Relaxed point defects in Fe5Al (C2/m)

Each is one defect in a periodic cell, named by the atoms that it adds and removes. Nearby atoms may have rearranged, and its site needn't be the most stable one. Unless it was free, the lattice is the bulk crystal's, which may come from another functional.

One interstitial H atom (Al6Fe30H, net moment 74 μB), relaxed in r2SCAN with the lattice free:
37
Lattice="-2.5854 -4.4069 -5.5404 2.5854 -4.4069 5.5404 -3.7058 0 11.0572" pbc="T T T"
Fe -0.931 -4.427 -1.856
Fe -2.654 -2.952 -0.938
Fe -1.779 -4.43 0.858
Fe -1.78 -1.48 0.859
Fe -3.492 -5.887 1.774
Fe -3.479 -2.948 1.768
Al -0.917 -5.887 2.728
Al -0.911 -2.953 2.721
Al -0.911 -0.007 2.721
Fe 1.62 -5.887 3.649
Fe -2.781 -4.414 3.677
Fe 1.655 -2.939 3.685
Fe -4.453 -5.887 4.584
Fe -0.068 -4.415 4.603
Fe -4.496 -2.934 4.588
Fe -0.072 -1.48 4.604
Fe -1.834 -5.887 5.494
Fe -1.843 -2.947 5.493
Fe -1.843 -0.013 5.493
Fe -3.613 -4.424 6.376
Fe 0.806 -2.937 6.398
Fe -3.615 -1.48 6.378
Fe -5.329 -5.887 7.311
Fe -0.894 -4.418 7.308
Fe -5.333 -2.943 7.305
Al -2.765 -2.958 8.248
Al -2.765 -0.002 8.248
Al -2.764 -5.887 8.25
Fe -0.193 -5.887 9.209
Fe -0.196 -2.952 9.218
Fe -1.91 -4.432 10.129
H -3.541 -1.48 10.425
Fe -3.697 -5.887 11.021
Fe -3.702 -8.748 11.055
Fe -3.702 -3.025 11.055
Fe -1.028 -2.943 11.916
Fe -2.748 -4.423 12.845

One interstitial B atom (Al12BFe60, net moment 150.5 μB), relaxed in r2SCAN with the lattice free:
73
Lattice="-7.0162 0 -5.5087 1.847 -8.9885 -5.4802 0 -17.977 0.0001" pbc="T T T"
Fe -4.198 -25.425 -9.183
Fe -4.216 -22.477 -9.208
Fe -4.231 -19.482 -9.214
Fe -4.216 -16.486 -9.208
Fe -4.198 -13.538 -9.183
Fe -4.226 -10.493 -9.213
Al -6.082 -21.006 -8.244
Al -6.082 -17.957 -8.244
Fe -3.513 -20.972 -7.316
Fe -3.513 -17.992 -7.316
Fe -3.48 -14.984 -7.324
Fe -3.522 -11.985 -7.348
Fe -3.522 -9.001 -7.348
Fe -3.48 -6.002 -7.325
Fe -0.819 -23.96 -6.406
Fe -0.788 -20.969 -6.394
Fe -5.198 -19.482 -6.415
Fe -0.788 -17.994 -6.394
Fe -5.173 -16.413 -6.424
Fe -0.819 -15.003 -6.406
Fe -5.221 -13.482 -6.42
Fe -0.795 -11.991 -6.391
Fe -5.247 -10.493 -6.431
Fe -0.795 -8.995 -6.391
Fe -5.221 -7.505 -6.42
Fe -5.173 -4.573 -6.424
Fe -2.569 -22.466 -5.514
Fe -2.561 -19.482 -5.507
Fe -2.569 -16.498 -5.514
Fe -2.583 -13.477 -5.533
Fe -2.591 -10.493 -5.54
Fe -2.583 -7.509 -5.533
Fe -4.357 -17.984 -4.656
Fe -4.364 -11.981 -4.653
Fe -4.364 -9.005 -4.653
Fe -4.357 -3.002 -4.656
Fe 0.069 -22.47 -4.627
Fe 0.095 -19.482 -4.616
Fe 0.069 -16.493 -4.627
Fe -4.333 -14.972 -4.641
Fe 0.021 -13.562 -4.623
Fe 0.046 -10.493 -4.632
Fe 0.021 -7.424 -4.623
Fe -4.333 -6.014 -4.641
Fe -1.63 -20.974 -3.699
Fe -1.63 -17.989 -3.699
Fe -1.672 -14.99 -3.723
Fe -1.639 -11.983 -3.731
Fe -1.639 -9.003 -3.731
Fe -1.672 -5.996 -3.723
Al -3.5 -16.499 -2.783
Al 0.932 -14.987 -2.769
Al -3.5 -13.465 -2.783
Al 0.93 -12.017 -2.803
Al -3.5 -10.493 -2.783
Al 0.93 -8.969 -2.803
Al -3.5 -7.521 -2.783
Al 0.932 -5.999 -2.769
Al -3.499 -4.487 -2.783
Al -3.499 -1.505 -2.783
Fe -0.954 -16.437 -1.864
Fe -0.954 -4.549 -1.864
Fe -0.936 -13.488 -1.839
Fe -0.922 -10.493 -1.833
Fe -0.936 -7.498 -1.839
Fe -0.926 -1.505 -1.835
Fe 0.009 -17.629 -0.029
Fe 0.009 -14.947 -0.029
Fe 0.009 -11.996 -0.029
Fe 0.009 -8.991 -0.029
Fe 0.009 -6.039 -0.029
Fe 0.009 -3.357 -0.029
B 0.009 -1.505 -0.029

One interstitial He atom (Al12Fe60He, net moment 152.4 μB), relaxed in r2SCAN with the lattice free:
73
Lattice="-7.0382 0 -5.5511 1.8604 -8.8815 -5.5323 0 -17.7631 0" pbc="T T T"
Fe -5.176 -20.734 -11.063
Fe -5.168 -17.763 -11.069
Fe -5.176 -14.792 -11.063
Fe -5.183 -23.676 -11.041
Fe -5.183 -11.85 -11.041
Fe -5.192 -8.882 -11.035
Fe -4.232 -19.253 -9.257
Fe -4.232 -16.273 -9.257
Fe -4.273 -25.126 -9.199
Fe -4.241 -22.211 -9.242
Fe -4.241 -13.315 -9.242
Fe -4.273 -10.4 -9.199
Al -1.66 -22.222 -8.285
Al -6.103 -20.718 -8.302
Al -1.657 -19.251 -8.292
Al -6.072 -17.763 -8.27
Al -1.657 -16.275 -8.292
Al -6.103 -14.808 -8.302
Al -1.66 -13.304 -8.285
Al -6.117 -8.882 -8.276
Al -1.684 -25.126 -8.204
Al -1.684 -10.4 -8.204
Fe -3.541 -20.74 -7.373
Fe -3.54 -17.763 -7.38
Fe -3.541 -14.787 -7.373
Fe -3.55 -11.871 -7.313
Fe -3.536 -8.882 -7.315
Fe -3.55 -5.892 -7.313
Fe -0.795 -23.657 -6.372
Fe -0.77 -20.751 -6.429
Fe -5.254 -19.256 -6.402
Fe -0.761 -17.763 -6.444
Fe -5.254 -16.27 -6.402
Fe -0.77 -14.775 -6.429
Fe -5.26 -13.34 -6.403
Fe -0.795 -11.869 -6.372
Fe -5.249 -10.374 -6.41
Fe -0.799 -8.882 -6.376
Fe -5.249 -7.389 -6.41
Fe -5.26 -4.423 -6.403
Fe -2.555 -19.397 -5.631
Fe -2.555 -16.129 -5.631
Fe -2.59 -13.329 -5.517
Fe -2.587 -10.376 -5.508
Fe -2.587 -7.387 -5.508
Fe -2.59 -4.434 -5.517
He -2.801 -17.763 -4.777
Fe 0.071 -22.194 -4.616
Fe 0.092 -19.223 -4.62
Fe -4.6 -17.763 -4.563
Fe 0.092 -16.303 -4.62
Fe -4.374 -14.812 -4.619
Fe 0.071 -13.332 -4.616
Fe -4.373 -11.855 -4.627
Fe 0.068 -10.366 -4.604
Fe -4.37 -8.882 -4.644
Fe 0.068 -7.397 -4.604
Fe -4.373 -5.908 -4.627
Fe -4.374 -2.951 -4.619
Fe -1.653 -20.705 -3.702
Fe -1.653 -14.821 -3.702
Fe -1.654 -11.861 -3.693
Fe -1.648 -8.882 -3.698
Fe -1.654 -5.902 -3.693
Fe -1.505 -17.763 -3.534
Al 0.914 -11.864 -2.728
Al 0.914 -5.899 -2.728
Fe -0.92 -16.272 -1.755
Fe -0.934 -13.346 -1.799
Fe -0.937 -10.369 -1.8
Fe -0.937 -7.394 -1.8
Fe -0.934 -4.417 -1.799
Fe -0.92 -1.491 -1.755

One interstitial C atom (Al12CFe60, net moment 149.7 μB), relaxed in r2SCAN with the lattice free:
73
Lattice="-7.0088 0 -5.5128 1.8503 -8.9479 -5.4913 0 -17.8957 0.0001" pbc="T T T"
Fe -4.201 -25.316 -9.19
Fe -4.209 -22.371 -9.207
Fe -4.22 -19.389 -9.211
Fe -4.209 -16.408 -9.207
Fe -4.201 -13.463 -9.19
Fe -4.243 -10.442 -9.244
Al -6.071 -20.905 -8.264
Al -6.071 -17.874 -8.264
Fe -3.522 -20.866 -7.308
Fe -3.522 -17.913 -7.308
Fe -3.485 -14.917 -7.322
Fe -3.524 -11.922 -7.35
Fe -3.524 -8.961 -7.35
Fe -3.485 -5.966 -7.322
Fe -0.818 -23.849 -6.399
Fe -0.792 -20.869 -6.388
Fe -5.241 -19.389 -6.394
Fe -0.791 -17.91 -6.388
Fe -5.185 -16.35 -6.416
Fe -0.818 -14.93 -6.399
Fe -5.217 -13.422 -6.409
Fe -0.805 -11.934 -6.391
Fe -5.24 -10.442 -6.416
Fe -0.805 -8.949 -6.391
Fe -5.217 -7.461 -6.409
Fe -5.185 -4.533 -6.416
Fe -2.57 -22.36 -5.507
Fe -2.566 -19.389 -5.499
Fe -2.57 -16.419 -5.507
Fe -2.581 -13.412 -5.525
Fe -2.585 -10.442 -5.534
Fe -2.581 -7.471 -5.525
Fe 0.065 -22.37 -4.623
Fe 0.089 -19.389 -4.616
Fe -4.347 -17.897 -4.641
Fe 0.065 -16.409 -4.623
Fe -4.333 -14.901 -4.633
Fe 0.033 -13.481 -4.616
Fe -4.36 -11.921 -4.644
Fe 0.09 -10.442 -4.638
Fe -4.36 -8.962 -4.644
Fe 0.033 -7.402 -4.616
Fe -4.333 -5.982 -4.633
Fe -4.347 -2.986 -4.641
Fe -1.627 -20.87 -3.683
Fe -1.627 -17.909 -3.683
Fe -1.666 -14.914 -3.71
Fe -1.629 -11.918 -3.724
Fe -1.629 -8.965 -3.724
Fe -1.666 -5.969 -3.71
Al -3.501 -16.415 -2.77
Al 0.929 -14.915 -2.76
Al -3.501 -13.397 -2.77
Al 0.919 -11.957 -2.768
Al -3.501 -10.442 -2.77
Al 0.919 -8.926 -2.768
Al -3.501 -7.486 -2.77
Al 0.929 -5.968 -2.76
Al -3.501 -4.468 -2.77
Al -3.501 -1.494 -2.771
Fe -0.95 -16.368 -1.842
Fe -0.942 -13.423 -1.825
Fe -0.932 -10.442 -1.821
Fe -0.942 -7.46 -1.825
Fe -0.95 -4.515 -1.842
Fe -0.908 -1.494 -1.789
Fe 0.004 -17.594 -0.014
Fe 0.004 -14.884 -0.014
Fe 0.004 -11.939 -0.014
Fe 0.004 -8.944 -0.014
Fe 0.004 -5.999 -0.014
Fe 0.004 -3.289 -0.014
C 0.004 -1.494 -0.014

One interstitial N atom (Al12Fe60N, net moment 150.2 μB), relaxed in r2SCAN with the lattice free:
73
Lattice="-7.0063 0 -5.5103 1.8536 -8.9489 -5.4939 0 -17.8977 0.0001" pbc="T T T"
Fe -4.198 -25.323 -9.192
Fe -4.202 -22.376 -9.208
Fe -4.213 -19.392 -9.212
Fe -4.202 -16.407 -9.208
Fe -4.198 -13.46 -9.192
Fe -4.242 -10.443 -9.247
Al -6.061 -20.911 -8.28
Al -6.061 -17.872 -8.28
Fe -3.522 -20.865 -7.309
Fe -3.522 -17.918 -7.309
Fe -3.482 -14.92 -7.324
Fe -3.521 -11.921 -7.349
Fe -3.521 -8.965 -7.349
Fe -3.482 -5.966 -7.324
Fe -0.816 -23.853 -6.4
Fe -0.788 -20.871 -6.389
Fe -5.248 -19.392 -6.392
Fe -0.788 -17.912 -6.389
Fe -5.185 -16.356 -6.414
Fe -0.816 -14.93 -6.4
Fe -5.211 -13.428 -6.405
Fe -0.807 -11.936 -6.393
Fe -5.235 -10.443 -6.409
Fe -0.807 -8.949 -6.393
Fe -5.211 -7.457 -6.405
Fe -5.184 -4.529 -6.414
Fe -2.567 -22.362 -5.509
Fe -2.563 -19.392 -5.5
Fe -2.567 -16.421 -5.509
Fe -2.578 -13.413 -5.523
Fe -2.582 -10.443 -5.532
Fe -2.578 -7.472 -5.523
Fe 0.066 -22.377 -4.627
Fe 0.09 -19.392 -4.623
Fe -4.338 -17.898 -4.64
Fe 0.066 -16.406 -4.627
Fe -4.33 -14.904 -4.632
Fe 0.039 -13.478 -4.618
Fe -4.358 -11.922 -4.643
Fe 0.102 -10.443 -4.64
Fe -4.358 -8.963 -4.643
Fe 0.039 -7.407 -4.618
Fe -4.33 -5.981 -4.632
Fe -4.338 -2.987 -4.64
Fe -1.625 -20.87 -3.683
Fe -1.625 -17.913 -3.683
Fe -1.663 -14.914 -3.709
Fe -1.624 -11.916 -3.723
Fe -1.624 -8.97 -3.723
Fe -1.663 -5.971 -3.709
Al -3.5 -16.415 -2.769
Al 0.93 -14.917 -2.761
Al -3.5 -13.397 -2.769
Al 0.916 -11.962 -2.753
Al -3.5 -10.443 -2.769
Al 0.916 -8.923 -2.753
Al -3.5 -7.488 -2.769
Al 0.93 -5.968 -2.761
Al -3.5 -4.471 -2.769
Al -3.5 -1.494 -2.769
Fe -0.947 -16.374 -1.841
Fe -0.943 -13.428 -1.824
Fe -0.933 -10.443 -1.82
Fe -0.943 -7.458 -1.824
Fe -0.947 -4.512 -1.841
Fe -0.903 -1.494 -1.786
Fe 0.004 -17.602 -0.014
Fe 0.004 -14.892 -0.014
Fe 0.004 -11.943 -0.014
Fe 0.004 -8.942 -0.014
Fe 0.004 -5.993 -0.014
Fe 0.004 -3.284 -0.014
N 0.004 -1.494 -0.014

One interstitial F atom (Al12FFe60, net moment 152.7 μB), relaxed in r2SCAN with the lattice free:
73
Lattice="-7.0608 0 -5.5621 1.8573 -8.8958 -5.5324 0 -17.7915 0" pbc="T T T"
Fe -4.256 -25.207 -9.285
Fe -4.251 -22.247 -9.298
Fe -4.251 -19.272 -9.298
Fe -4.256 -16.312 -9.285
Fe -4.296 -13.382 -9.297
Fe -4.296 -10.345 -9.297
Al -6.119 -17.776 -8.357
Al -6.119 -5.952 -8.357
Fe -3.553 -20.76 -7.407
Fe -3.554 -17.798 -7.392
Fe -3.582 -14.859 -7.368
Fe -3.582 -8.868 -7.368
Fe -3.554 -5.93 -7.392
Fe -3.647 -11.864 -7.313
Fe -5.29 -19.275 -6.49
Fe -5.281 -16.327 -6.46
Fe -5.3 -13.371 -6.455
Fe -5.3 -10.356 -6.455
Fe -5.281 -7.401 -6.46
Fe -5.29 -4.453 -6.49
Fe -0.814 -23.719 -6.45
Fe -0.82 -20.76 -6.447
Fe -0.814 -17.8 -6.45
Fe -0.792 -14.876 -6.412
Fe -0.792 -8.852 -6.412
Fe -0.744 -11.864 -6.339
Fe -2.606 -22.265 -5.587
Fe -2.606 -19.254 -5.587
Fe -2.603 -16.312 -5.56
Fe -2.603 -7.416 -5.56
Fe -2.601 -13.369 -5.532
Fe -2.601 -10.358 -5.532
Fe -4.462 -2.968 -4.78
Fe 0.094 -22.267 -4.664
Fe 0.094 -19.253 -4.664
Fe -4.415 -17.747 -4.708
Fe 0.074 -16.297 -4.66
Fe -4.393 -14.822 -4.67
Fe -4.387 -11.864 -4.672
Fe -4.393 -8.905 -4.67
Fe 0.074 -7.431 -4.66
Fe -4.415 -5.981 -4.708
Fe 0.083 -13.349 -4.629
Fe 0.083 -10.379 -4.629
Fe -1.559 -20.76 -3.806
Fe -1.624 -17.764 -3.752
Fe -1.624 -5.964 -3.752
Fe -1.652 -14.825 -3.728
Fe -1.653 -11.864 -3.712
Fe -1.652 -8.902 -3.728
Al 0.943 -20.76 -2.808
Al -3.532 -16.272 -2.794
Al 0.912 -14.848 -2.763
Al -3.532 -13.345 -2.793
Al -3.532 -10.383 -2.793
Al 0.912 -8.88 -2.763
Al -3.532 -7.456 -2.794
Al -3.532 -4.784 -2.795
F -3.531 -2.968 -2.791
Al -3.532 -1.152 -2.795
Al 0.911 -11.864 -2.749
Fe -0.951 -16.311 -1.835
Fe -0.955 -13.351 -1.821
Fe -0.955 -10.376 -1.821
Fe -0.951 -7.416 -1.834
Fe -0.91 -4.486 -1.822
Fe -0.91 -1.45 -1.822
Fe -0.002 -17.792 -0.013
Fe -0.002 -14.851 -0.013
Fe -0.002 -11.864 -0.012
Fe -0.002 -8.877 -0.013
Fe -0.002 -5.936 -0.013
Fe -0.002 -2.968 -0.012

One interstitial O atom (Al12Fe60O, net moment 152.8 μB), relaxed in r2SCAN with the lattice free:
73
Lattice="-7.0438 0 -5.5336 1.8468 -8.9396 -5.4991 0 -17.8793 0" pbc="T T T"
Fe -5.191 -23.839 -11.027
Fe -5.191 -20.862 -11.027
Fe -5.191 -17.886 -11.027
Fe -4.25 -25.323 -9.216
Fe -4.242 -22.345 -9.223
Fe -4.242 -19.379 -9.223
Fe -4.25 -16.401 -9.216
Fe -4.288 -13.46 -9.238
Fe -4.288 -10.385 -9.238
Al -1.669 -22.335 -8.261
Al -6.108 -20.862 -8.283
Al -1.669 -19.389 -8.261
Al -6.097 -17.872 -8.291
Al -1.669 -13.705 -8.261
Al -6.121 -11.922 -8.273
Al -1.669 -10.14 -8.26
Al -6.097 -5.973 -8.291
Fe -3.547 -20.862 -7.327
Fe -3.539 -17.891 -7.332
Fe -3.566 -14.935 -7.312
Fe -3.55 -11.922 -7.327
Fe -3.566 -8.91 -7.312
Fe -3.539 -5.954 -7.332
Fe -0.806 -23.833 -6.394
Fe -0.816 -20.862 -6.376
Fe -5.261 -19.38 -6.412
Fe -0.806 -17.891 -6.394
Fe -5.262 -16.403 -6.407
Fe -0.787 -14.954 -6.362
Fe -5.259 -13.415 -6.418
Fe -0.79 -11.922 -6.393
Fe -5.259 -10.43 -6.418
Fe -0.787 -8.891 -6.362
Fe -5.262 -7.442 -6.407
Fe -5.261 -4.464 -6.412
Fe -2.596 -19.345 -5.531
Fe -7.038 -17.872 -5.528
Fe -2.593 -16.392 -5.511
Fe -2.589 -13.439 -5.491
Fe -2.589 -10.406 -5.491
Fe -2.593 -7.453 -5.511
Fe -7.038 -5.973 -5.528
Fe -2.596 -4.5 -5.531
Fe -7.038 -2.983 -5.528
Fe -4.398 -17.83 -4.66
Fe -4.398 -6.015 -4.66
Fe 0.074 -22.354 -4.604
Fe 0.074 -19.37 -4.604
Fe 0.077 -16.381 -4.615
Fe -4.379 -14.893 -4.628
Fe 0.076 -13.404 -4.61
Fe -4.37 -11.922 -4.646
Fe 0.076 -10.441 -4.61
Fe -4.379 -8.952 -4.628
Fe 0.077 -7.464 -4.615
Fe -4.395 -2.983 -4.63
Fe -1.636 -20.862 -3.696
Fe -1.619 -17.849 -3.71
Fe -1.646 -14.894 -3.69
Fe -1.638 -11.922 -3.695
Fe -1.646 -8.951 -3.69
Fe -1.619 -5.995 -3.71
Al -3.516 -16.362 -2.762
Al -3.516 -7.483 -2.762
O -3.516 -2.983 -2.762
Al 0.912 -14.913 -2.731
Al 0.912 -8.932 -2.731
Fe -0.935 -16.384 -1.806
Fe -0.943 -13.405 -1.799
Fe -0.943 -10.44 -1.799
Fe -0.935 -7.461 -1.806
Fe -0.897 -4.52 -1.784
Fe -0.897 -1.445 -1.784
